Relaxed structures from a DFT study of interstitial H in amorphous Ga-Zn oxide (Ga:Zn = 1:5)

They can include metastable forms and reference structures, such as a clean host or a free molecule. Learned potentials proposed many of the starting structures, and made any amorphous part.

A periodic cell (Ga12HO78Zn60, charge -1), relaxed in r2SCAN:
151
Lattice="12.4148 0 0 0 12.4148 0 0 0 12.4148" pbc="T T T"
Ga 0.35 11.409 0.208
Zn 11.423 8.182 0.288
Zn 9.135 5.943 0.767
Zn 10.63 1.364 0.901
O 1.71 4.369 1.024
Zn 2.62 7.846 1.013
O 9.668 7.774 0.991
O 0.741 8.226 1.07
Zn 5.348 0.32 1.342
O 10.794 4.934 1.29
O 4.724 5.02 1.321
O 3.485 0.607 1.435
Zn 7.455 9.569 1.409
O 6.073 8.206 1.623
O 9.663 12.126 1.556
Zn 6.702 3.388 1.659
O 7.604 5.16 1.703
O 6.772 1.497 1.97
O 6.268 11.112 2.007
Ga 3.024 4.883 2.133
Zn 6.026 6.332 2.095
O 0.62 11.32 2.061
Zn 0.482 9.412 2.514
Zn 7.844 12.224 2.522
O 11.357 2.116 2.603
Zn 2.688 11.736 2.575
Ga 11.278 4.019 2.8
O 2.65 6.601 2.766
Zn 9.409 8.171 2.841
Zn 5.228 9.671 2.926
Zn 0.214 0.667 3.061
O 8.53 10.015 3.127
O 3.375 10.07 3.201
Zn 10.277 11.037 3.208
O 11.027 9.217 3.39
O 3.599 3.72 3.463
Zn 8.313 4.854 3.54
O 0.273 4.786 3.628
O 1.95 0.681 3.838
O 6.742 3.671 3.847
Zn 0.943 6.56 3.892
O 8.472 6.803 3.947
Zn 6.644 1.708 4.008
O 9.878 3.842 4.046
O 5.299 6.068 3.988
O 8.32 0.723 4.247
Zn 10.098 1.582 4.225
Ga 3.076 2.056 4.218
O 0.983 8.506 4.24
O 11.281 12.271 4.301
Ga 5.117 4.231 4.494
Zn 3.561 6.785 4.522
O 4.808 1.548 4.602
O 6.125 9.005 4.586
Zn 6.703 7.157 4.825
Zn 2.527 9.58 4.825
Ga 11.723 8.749 5.045
Zn 7.842 9.89 4.951
Zn 0.873 4.183 5.319
O 11.43 7.012 5.477
O 2.185 2.836 5.649
O 2.124 5.818 5.617
Zn 9.475 6.968 5.606
Zn 0.073 11.689 5.739
O 3.507 8.205 5.885
Zn 10.339 3.863 5.983
Zn 5.041 9.305 6.157
Zn 8.405 0.644 6.33
O 10.016 1.985 6.253
O 4.8 4.159 6.278
O 8.845 8.672 6.295
O 1.689 10.559 6.296
Zn 4.999 1.055 6.444
O 11.466 9.988 6.375
O 7.864 11.112 6.459
O 4.982 11.29 6.501
O 6.807 6.574 6.683
O 12.081 4.195 6.82
O 9.595 5.447 6.813
Zn 2.96 4.325 6.922
O 0.239 0.645 7.045
O 6.784 1.443 7.032
Zn 2.408 7.107 7.119
Zn 1.723 1.793 7.238
Zn 11.698 6.107 7.176
Zn 3.125 11.386 7.224
Zn 9.665 10.264 7.263
O 3.391 0.871 7.508
Zn 5.362 5.573 7.498
Ga 11.03 1.175 7.618
Zn 8.013 5.246 7.636
Zn 0.557 9.548 7.623
Ga 6.439 11.11 7.637
Zn 7.595 8.099 7.684
O 9.786 12.259 7.818
O 6.008 9.228 7.915
O 0.728 7.559 8.02
O 3.63 5.999 8.177
O 1.913 3.442 8.389
Zn 6.675 2.636 8.506
Zn 12.399 3.836 8.828
O 6.69 4.65 8.779
O 11.486 5.651 9.145
O 3.642 10.973 9.147
O 11.396 2.074 9.228
O 9.385 9.855 9.287
O 6.819 11.618 9.347
Zn 4.013 0.442 9.382
O 8.187 7.332 9.412
Zn 4.789 9.375 9.449
O 0.354 10.205 9.364
Zn 8.737 11.79 9.387
O 5.018 2.109 9.509
Zn 3.26 2.922 9.659
Ga 0.292 6.967 9.762
O 7.927 2.234 10.042
Zn 3.51 6.374 10.044
Zn 9.91 6.5 10.052
O 3.13 8.44 10.051
Zn 2.064 10.364 10.141
Zn 11.117 9.755 10.151
Zn 7.037 5.999 10.277
Zn 9.834 1.752 10.367
Zn 7.96 9.021 10.443
O 2.411 1.28 10.495
Zn 0.509 1.615 10.732
O 11.323 7.793 10.716
O 1.622 6.279 10.793
Zn 6.235 1.674 11.002
O 0.325 3.64 10.997
O 3.443 4.317 11.019
H 3.139 8.423 11.037
O 5.964 9.148 10.991
O 9.617 12.369 10.961
O 5.335 6.301 11.121
O 8.75 5.458 11.264
Zn 6.319 11.046 11.251
Zn 8.226 3.612 11.423
O 5.319 0.153 11.727
Ga 1.72 4.653 11.684
O 1.982 11.08 11.898
Zn 3.065 0.331 12.046
Ga 4.986 4.672 11.962
O 9.87 2.703 12.112
O 6.327 3.41 12.068
O 8.133 10.199 12.101
Zn 11.324 3.969 12.197
O 11.279 10.284 12.177
O 12.198 0.72 12.288
Ga 9.656 11.219 12.338
Zn 4.908 8.088 12.391

A periodic cell (Ga12HO78Zn60, charge -1), relaxed in HSE06:
151
Lattice="12.4148 0 0 0 12.4148 0 0 0 12.4148" pbc="T T T"
Ga 0.346 11.411 0.211
Zn 11.416 8.174 0.282
Zn 9.139 5.935 0.763
Zn 10.628 1.359 0.903
O 1.733 4.377 1.024
Zn 2.6 7.832 0.993
O 9.668 7.763 0.998
O 0.722 8.209 1.089
Zn 5.352 0.324 1.343
O 10.797 4.923 1.288
O 4.741 5.008 1.321
O 3.49 0.603 1.435
Zn 7.453 9.586 1.417
O 9.656 12.122 1.549
O 6.071 8.218 1.625
Zn 6.664 3.41 1.665
O 7.606 5.166 1.707
O 6.763 1.516 1.973
O 6.278 11.124 2.018
Ga 3.044 4.879 2.132
Zn 6.032 6.343 2.096
O 0.616 11.321 2.058
Zn 0.473 9.415 2.514
Zn 7.844 12.255 2.512
O 11.352 2.119 2.599
Zn 2.687 11.752 2.588
Ga 11.271 4.015 2.799
O 2.661 6.588 2.766
Zn 9.416 8.168 2.845
Zn 5.23 9.688 2.935
Zn 0.211 0.67 3.065
O 8.537 10.005 3.129
O 3.382 10.096 3.226
Zn 10.274 11.036 3.206
O 11.03 9.221 3.399
O 3.615 3.72 3.462
Zn 8.316 4.853 3.538
O 0.253 4.794 3.628
O 1.947 0.709 3.826
O 6.735 3.683 3.85
Zn 0.95 6.559 3.855
Zn 6.639 1.724 4.005
O 9.879 3.839 4.043
O 5.301 6.078 3.99
O 8.474 6.8 3.956
O 8.313 0.729 4.246
Zn 10.095 1.579 4.231
Ga 3.085 2.063 4.22
O 0.979 8.5 4.234
O 11.28 12.271 4.299
Ga 5.12 4.249 4.493
Zn 3.559 6.785 4.526
O 4.803 1.529 4.597
O 6.128 9.007 4.593
Zn 6.708 7.161 4.829
Zn 2.517 9.574 4.83
Ga 11.727 8.746 5.043
Zn 7.843 9.886 4.952
Zn 0.879 4.196 5.31
O 11.423 7.026 5.489
O 2.187 2.846 5.639
O 2.129 5.816 5.618
Zn 9.476 6.967 5.614
Zn 0.058 11.689 5.756
O 3.506 8.209 5.885
Zn 10.343 3.864 5.98
Zn 5.047 9.297 6.162
Zn 8.4 0.645 6.334
O 10.015 1.988 6.256
O 4.799 4.164 6.269
O 8.839 8.669 6.298
O 1.685 10.56 6.3
Zn 5.002 1.032 6.434
O 11.466 9.982 6.371
O 7.867 11.109 6.463
O 4.986 11.281 6.515
O 6.798 6.575 6.686
O 12.086 4.196 6.811
O 9.596 5.441 6.814
Zn 2.96 4.324 6.917
O 0.229 0.659 7.043
O 6.78 1.446 7.026
Zn 2.417 7.099 7.119
Zn 1.726 1.796 7.221
Zn 11.702 6.101 7.173
Zn 3.126 11.381 7.228
Zn 9.666 10.26 7.262
O 3.386 0.866 7.497
Zn 5.362 5.554 7.507
Ga 11.025 1.181 7.619
Zn 8.002 5.25 7.611
Zn 0.553 9.542 7.623
Ga 6.446 11.095 7.637
Zn 7.592 8.095 7.686
O 9.787 12.265 7.814
O 6.007 9.224 7.919
O 0.734 7.556 8.024
O 3.634 5.997 8.181
O 1.917 3.436 8.386
Zn 6.673 2.619 8.516
Zn 12.401 3.831 8.818
O 6.7 4.64 8.77
O 11.491 5.648 9.144
O 11.389 2.079 9.226
O 3.634 10.974 9.151
O 9.394 9.848 9.285
O 6.831 11.603 9.34
Zn 3.988 0.451 9.369
O 8.189 7.33 9.415
O 0.354 10.209 9.358
Zn 8.75 11.776 9.381
O 5.009 2.108 9.508
Zn 4.787 9.385 9.454
Zn 3.251 2.924 9.675
Ga 0.292 6.959 9.757
O 7.923 2.227 10.048
Zn 3.508 6.374 10.047
Zn 9.912 6.499 10.048
O 3.131 8.439 10.049
Zn 2.058 10.361 10.143
Zn 11.126 9.752 10.156
Zn 7.048 5.983 10.267
Zn 9.83 1.744 10.371
Zn 7.959 9.024 10.44
O 2.415 1.277 10.505
Zn 0.515 1.621 10.745
O 11.33 7.787 10.711
O 1.616 6.276 10.794
Zn 6.215 1.689 11.006
O 0.334 3.641 11.007
O 3.442 4.324 11.027
H 3.131 8.42 11.028
O 5.967 9.162 10.986
O 9.62 12.36 10.958
O 5.346 6.293 11.111
Zn 6.334 11.059 11.244
O 8.759 5.445 11.258
Zn 8.225 3.601 11.427
O 5.325 0.153 11.732
Ga 1.722 4.658 11.688
O 1.97 11.079 11.898
Ga 4.987 4.681 11.959
Zn 3.074 0.31 12.05
O 9.87 2.695 12.111
O 6.323 3.42 12.066
O 8.137 10.201 12.103
Zn 11.316 3.959 12.191
O 11.277 10.287 12.179
O 12.193 0.716 12.287
Ga 9.655 11.217 12.335
Zn 4.921 8.1 12.385

A periodic cell (Ga12HO78Zn60, charge -1), relaxed in r2SCAN:
151
Lattice="12.4148 0 0 0 12.4148 0 0 0 12.4148" pbc="T T T"
Zn 2.542 8.838 0.192
Ga 0.365 11.342 0.187
Zn 11.456 8.21 0.291
Zn 9.128 5.946 0.79
Zn 10.669 1.338 0.879
O 9.725 7.754 0.999
O 0.844 8.373 0.966
O 1.578 4.469 1.052
Zn 5.349 0.301 1.322
O 10.775 4.924 1.332
O 4.566 5.201 1.304
O 3.47 0.472 1.369
Zn 7.412 9.592 1.382
O 5.991 8.24 1.542
O 9.67 12.123 1.541
Zn 6.76 3.383 1.66
O 7.551 5.205 1.709
O 6.767 1.493 1.95
O 6.265 11.12 2.037
O 0.642 11.3 2.043
Ga 2.933 4.851 2.144
Zn 5.958 6.383 2.09
H 2.333 7.198 2.368
Zn 0.532 9.38 2.543
Zn 7.853 12.229 2.515
O 11.364 2.108 2.597
Zn 2.692 11.712 2.62
Ga 11.29 4.011 2.832
Zn 9.409 8.18 2.826
Zn 5.209 9.665 2.914
Zn 0.223 0.649 3.031
O 2.519 6.499 3.016
O 8.541 10.01 3.087
Zn 10.296 11.037 3.175
O 3.366 10.048 3.256
O 3.572 3.712 3.447
O 11.046 9.219 3.368
Zn 8.308 4.865 3.527
O 0.28 4.722 3.718
O 1.955 0.694 3.826
O 6.724 3.682 3.816
O 8.468 6.81 3.937
Zn 6.653 1.713 3.997
O 5.233 6.087 4.003
O 9.863 3.851 4.052
O 8.331 0.743 4.226
Zn 10.121 1.572 4.221
Ga 3.08 2.053 4.253
Zn 0.783 6.505 4.334
O 0.985 8.521 4.276
O 11.304 12.257 4.29
Ga 5.103 4.229 4.479
O 6.147 8.988 4.548
O 4.822 1.568 4.599
Zn 3.551 6.676 4.81
Zn 6.691 7.133 4.825
Zn 2.538 9.55 4.896
Zn 7.86 9.884 4.915
Ga 11.707 8.798 5.043
Zn 0.881 4.066 5.391
O 11.468 7.024 5.445
Zn 9.496 6.956 5.575
O 2.242 2.812 5.711
Zn 0.108 11.704 5.743
O 2.064 5.837 5.801
Zn 10.33 3.878 5.988
O 3.534 8.22 5.996
Zn 5.081 9.333 6.117
O 10.029 1.994 6.242
O 8.897 8.68 6.246
Zn 8.418 0.67 6.317
O 4.763 4.198 6.252
O 1.708 10.571 6.344
Zn 5.014 1.065 6.445
O 11.478 10.016 6.382
O 7.901 11.134 6.402
O 5.004 11.305 6.484
O 6.829 6.553 6.678
O 9.643 5.489 6.825
O 12.064 4.182 6.855
O 0.246 0.674 7.03
O 6.802 1.484 7.016
Zn 2.932 4.386 7.03
Zn 11.747 6.105 7.201
Zn 9.671 10.292 7.237
Zn 1.759 1.767 7.3
Zn 3.165 11.359 7.289
O 3.429 0.856 7.523
Zn 5.399 5.528 7.525
Zn 2.589 7.343 7.519
Ga 11.042 1.192 7.618
Zn 7.655 8.091 7.641
Zn 0.549 9.538 7.641
Ga 6.483 11.129 7.594
Zn 8.07 5.29 7.679
O 6.112 9.254 7.837
O 9.798 12.277 7.806
O 0.629 7.529 8.015
O 3.678 5.858 8.272
Zn 6.694 2.629 8.53
O 1.889 3.396 8.45
O 6.747 4.647 8.797
Zn 12.387 3.825 8.866
O 11.393 2.063 9.247
O 11.474 5.61 9.207
O 3.73 10.995 9.204
O 3.084 8.372 9.306
Zn 4.787 9.272 9.293
O 9.41 9.859 9.258
O 6.86 11.687 9.285
Zn 4.061 0.458 9.391
O 8.208 7.302 9.378
O 0.394 10.2 9.391
Zn 8.775 11.802 9.383
O 5.025 2.144 9.531
Zn 3.249 2.916 9.724
Ga 0.269 6.956 9.774
Zn 2.186 10.076 10.038
O 7.917 2.243 10.093
Zn 9.906 6.479 10.084
Zn 3.519 6.588 10.086
Zn 11.14 9.747 10.133
Zn 7.01 6.025 10.285
Zn 9.829 1.762 10.384
Zn 7.988 9.024 10.386
O 2.416 1.201 10.512
Zn 0.531 1.613 10.736
O 11.312 7.791 10.732
O 1.642 6.333 10.803
O 6.007 9.155 10.826
Zn 6.206 1.723 11.05
O 0.334 3.637 11.032
O 9.642 12.369 10.964
O 3.408 4.241 11.127
O 5.3 6.345 11.131
Zn 6.285 11.051 11.104
O 8.711 5.479 11.296
Zn 8.225 3.63 11.442
O 5.332 0.141 11.707
Ga 1.707 4.703 11.697
O 1.999 10.792 11.898
Zn 3.087 0.158 11.981
Ga 4.94 4.724 11.994
O 9.884 2.704 12.13
O 6.293 3.467 12.11
O 8.126 10.179 12.077
Zn 11.346 3.969 12.246
Zn 4.89 8.243 12.246
O 11.265 10.272 12.166
O 12.258 0.668 12.284
Ga 9.639 11.202 12.329

A periodic cell (Ga12HO78Zn60, charge -1), relaxed in HSE06:
151
Lattice="12.4148 0 0 0 12.4148 0 0 0 12.4148" pbc="T T T"
Zn 2.534 8.826 0.206
Ga 0.362 11.34 0.192
Zn 11.455 8.199 0.287
Zn 9.132 5.939 0.785
Zn 10.666 1.331 0.882
O 1.6 4.469 1.05
O 9.73 7.743 1.008
O 0.836 8.361 0.982
Zn 5.353 0.301 1.321
O 10.777 4.913 1.33
O 4.583 5.186 1.304
O 3.475 0.472 1.369
Zn 7.415 9.606 1.39
O 5.995 8.25 1.55
O 9.664 12.117 1.535
Zn 6.726 3.401 1.666
O 7.555 5.208 1.712
O 6.759 1.507 1.952
O 6.276 11.13 2.045
O 0.639 11.3 2.043
Ga 2.949 4.849 2.139
Zn 5.962 6.39 2.087
H 2.302 7.178 2.354
Zn 0.526 9.385 2.545
Zn 7.853 12.257 2.505
O 11.356 2.108 2.594
Zn 2.691 11.731 2.63
Ga 11.28 4.005 2.832
Zn 9.418 8.175 2.831
Zn 5.21 9.679 2.922
Zn 0.22 0.653 3.037
O 2.518 6.492 3.001
O 8.548 9.999 3.091
Zn 10.294 11.034 3.173
O 3.372 10.073 3.274
O 3.584 3.714 3.443
O 11.049 9.221 3.377
Zn 8.307 4.865 3.526
O 0.257 4.724 3.718
O 1.953 0.723 3.812
O 6.712 3.695 3.815
O 8.471 6.805 3.947
Zn 6.644 1.729 3.993
O 9.86 3.846 4.05
O 5.229 6.101 4.002
O 8.321 0.749 4.226
Zn 10.115 1.568 4.226
Ga 3.089 2.061 4.253
Zn 0.775 6.502 4.328
O 0.984 8.519 4.273
O 11.302 12.257 4.288
Ga 5.1 4.252 4.475
O 4.815 1.544 4.592
O 6.149 8.991 4.556
Zn 3.538 6.692 4.8
Zn 6.694 7.137 4.827
Zn 2.529 9.553 4.899
Zn 7.861 9.879 4.917
Ga 11.713 8.798 5.042
Zn 0.886 4.071 5.38
O 11.469 7.033 5.448
Zn 9.501 6.955 5.583
O 2.246 2.82 5.701
O 2.061 5.834 5.786
Zn 0.093 11.707 5.761
Zn 10.335 3.877 5.984
O 3.532 8.228 5.993
Zn 5.088 9.327 6.124
O 10.027 1.996 6.246
O 4.758 4.204 6.24
O 8.894 8.675 6.25
Zn 8.413 0.67 6.321
O 1.704 10.574 6.347
Zn 5.016 1.044 6.434
O 11.478 10.009 6.377
O 7.904 11.129 6.407
O 5.008 11.297 6.499
O 6.82 6.554 6.68
O 12.069 4.181 6.846
O 9.645 5.482 6.824
O 0.238 0.689 7.03
O 6.797 1.481 7.015
Zn 2.929 4.396 7.023
Zn 11.759 6.1 7.196
Zn 9.672 10.287 7.236
Zn 1.763 1.774 7.285
Zn 3.166 11.359 7.291
O 3.424 0.853 7.514
Zn 5.4 5.506 7.529
Zn 2.604 7.353 7.527
Ga 11.037 1.198 7.619
Zn 7.65 8.088 7.642
Zn 0.545 9.536 7.64
Ga 6.49 11.118 7.596
Zn 8.06 5.296 7.656
O 6.111 9.252 7.842
O 9.8 12.281 7.803
O 0.638 7.527 8.018
O 3.679 5.862 8.269
O 1.892 3.396 8.447
Zn 6.692 2.613 8.539
O 6.756 4.637 8.787
Zn 12.386 3.819 8.858
O 11.385 2.067 9.244
O 11.481 5.61 9.203
O 3.725 11 9.206
O 3.09 8.375 9.312
Zn 4.787 9.286 9.304
O 9.418 9.851 9.257
O 6.875 11.673 9.28
Zn 4.038 0.468 9.38
O 8.21 7.299 9.38
O 0.394 10.2 9.385
Zn 8.79 11.786 9.378
O 5.017 2.145 9.532
Zn 3.24 2.919 9.737
Ga 0.272 6.949 9.768
Zn 2.182 10.083 10.036
O 7.914 2.237 10.099
Zn 9.91 6.479 10.078
Zn 3.515 6.587 10.085
Zn 11.149 9.742 10.141
Zn 7.021 6.008 10.276
Zn 9.826 1.753 10.389
Zn 7.987 9.024 10.386
O 2.421 1.201 10.522
O 11.321 7.784 10.728
Zn 0.538 1.617 10.752
O 1.635 6.329 10.804
O 6.012 9.166 10.828
O 0.342 3.637 11.041
O 9.646 12.359 10.962
Zn 6.19 1.734 11.052
O 3.408 4.249 11.131
O 5.31 6.335 11.122
Zn 6.301 11.062 11.099
O 8.722 5.466 11.289
Zn 8.225 3.62 11.445
O 5.336 0.141 11.71
Ga 1.709 4.705 11.699
O 1.989 10.792 11.9
Zn 3.094 0.142 11.986
Ga 4.941 4.729 11.988
O 9.885 2.697 12.13
O 6.292 3.474 12.109
O 8.132 10.18 12.079
Zn 11.341 3.959 12.243
Zn 4.906 8.247 12.248
O 11.264 10.272 12.169
O 12.254 0.659 12.285
Ga 9.641 11.198 12.326

A periodic cell (Ga12O78Zn60), relaxed in r2SCAN:
150
Lattice="12.4148 0 0 0 12.4148 0 0 0 12.4148" pbc="T T T"
Zn 11.296 8.276 0.212
Ga 0.292 11.357 0.259
O 0.707 8.514 0.74
Zn 9.116 5.919 0.792
Zn 10.591 1.36 0.944
O 1.601 4.355 1.02
O 9.623 7.765 0.975
O 4.506 5.214 1.236
Zn 5.392 0.283 1.339
O 3.52 0.5 1.378
O 10.761 4.917 1.353
O 5.947 8.188 1.488
Zn 7.451 9.498 1.45
O 9.67 12.1 1.587
Zn 6.784 3.336 1.713
O 7.549 5.174 1.716
O 6.813 1.439 1.978
O 6.283 11.064 2.008
Zn 5.916 6.31 2.073
O 0.614 11.255 2.082
Ga 2.878 4.924 2.163
Zn 0.649 9.253 2.482
O 11.327 2.078 2.635
Zn 2.671 11.727 2.594
Zn 7.863 12.158 2.577
Zn 9.449 8.127 2.847
Ga 11.236 3.977 2.855
Zn 5.201 9.685 2.936
O 2.492 6.484 3.004
Zn 0.2 0.636 3.063
O 8.555 9.97 3.121
O 3.361 10.072 3.212
Zn 10.357 10.966 3.161
O 11.077 9.143 3.346
O 3.6 3.686 3.412
Zn 8.281 4.853 3.554
O 1.949 0.699 3.787
O 6.708 3.65 3.837
O 0.211 4.681 3.75
Zn 6.655 1.687 4.03
O 5.283 6.063 3.975
O 8.497 6.79 3.954
O 9.809 3.798 4.062
Zn 0.87 6.468 4.123
Zn 10.091 1.514 4.241
Ga 3.09 2.05 4.2
O 8.306 0.682 4.28
O 0.999 8.502 4.252
O 11.292 12.218 4.308
Ga 5.081 4.232 4.477
O 6.135 8.976 4.55
O 4.81 1.503 4.583
Zn 3.516 6.708 4.593
Zn 6.706 7.122 4.794
Zn 2.541 9.554 4.844
Zn 7.862 9.848 4.939
Ga 11.747 8.765 5.039
Zn 0.87 4.031 5.393
O 11.494 7.009 5.501
Zn 9.513 6.97 5.604
O 2.239 2.748 5.695
Zn 0.088 11.684 5.749
O 2.055 5.732 5.811
O 3.482 8.156 5.902
Zn 10.32 3.814 5.979
Zn 5.035 9.213 6.133
O 10.043 1.935 6.253
O 4.755 4.223 6.27
O 8.853 8.652 6.306
O 1.718 10.581 6.3
Zn 8.392 0.64 6.358
Zn 5.037 1.038 6.416
O 11.482 9.979 6.387
O 7.878 11.082 6.449
O 4.988 11.23 6.434
O 6.797 6.556 6.65
O 9.616 5.431 6.788
O 12.056 4.1 6.875
O 6.798 1.533 6.995
Zn 2.948 4.277 6.99
O 0.268 0.614 7.092
Zn 11.68 6.023 7.161
Zn 2.42 7.097 7.201
Zn 9.68 10.264 7.249
Zn 3.175 11.383 7.207
Zn 1.815 1.688 7.284
Zn 5.334 5.607 7.521
O 3.53 0.833 7.62
Ga 11.046 1.15 7.635
Zn 8.006 5.232 7.566
Ga 6.428 10.971 7.566
Zn 7.566 8.064 7.67
Zn 0.599 9.609 7.662
O 9.761 12.265 7.842
O 5.942 9.158 7.926
O 0.813 7.688 8.126
O 3.688 6.133 8.318
O 1.95 3.345 8.443
Zn 6.683 2.657 8.523
O 6.694 4.649 8.732
Zn 0.013 3.783 8.849
O 11.534 5.644 9.122
O 3.628 10.931 9.162
O 6.643 11.723 9.233
Zn 4.664 0.21 9.287
O 11.373 2.029 9.268
O 9.381 9.93 9.277
O 0.326 10.495 9.31
Zn 8.63 11.832 9.347
O 8.246 7.276 9.357
O 5.076 2.065 9.599
Zn 4.686 9.365 9.571
Zn 3.249 2.652 9.694
Ga 0.3 6.959 9.764
Zn 1.863 11.396 9.916
Zn 9.946 6.471 10.017
O 7.92 2.308 10.068
Zn 11.15 9.841 10.089
Zn 7.106 5.917 10.231
Zn 3.547 6.504 10.168
Zn 9.799 1.749 10.389
Zn 8.097 8.97 10.396
O 2.228 0.97 10.451
O 11.32 7.857 10.635
Zn 0.394 1.625 10.779
O 1.64 6.297 10.814
O 6.185 9.171 10.795
O 9.257 0.027 11.034
O 0.316 3.638 10.997
O 3.424 4.137 11.04
O 3.615 8.339 11.012
Zn 6.301 1.694 11.102
O 5.43 6.189 11.13
O 8.801 5.455 11.272
Zn 6.486 11.026 11.3
Zn 8.251 3.626 11.492
O 5.377 0.088 11.688
Ga 1.743 4.634 11.679
O 1.914 10.919 11.869
Zn 3.115 0.256 12.014
Ga 4.934 4.599 11.991
Zn 2.12 8.903 12.002
O 9.904 2.705 12.135
Zn 5.291 7.99 12.092
O 8.148 10.132 12.146
O 11.195 10.343 12.097
O 6.326 3.395 12.168
O 12.138 0.659 12.308
Zn 11.368 3.98 12.271
Ga 9.591 11.256 12.342
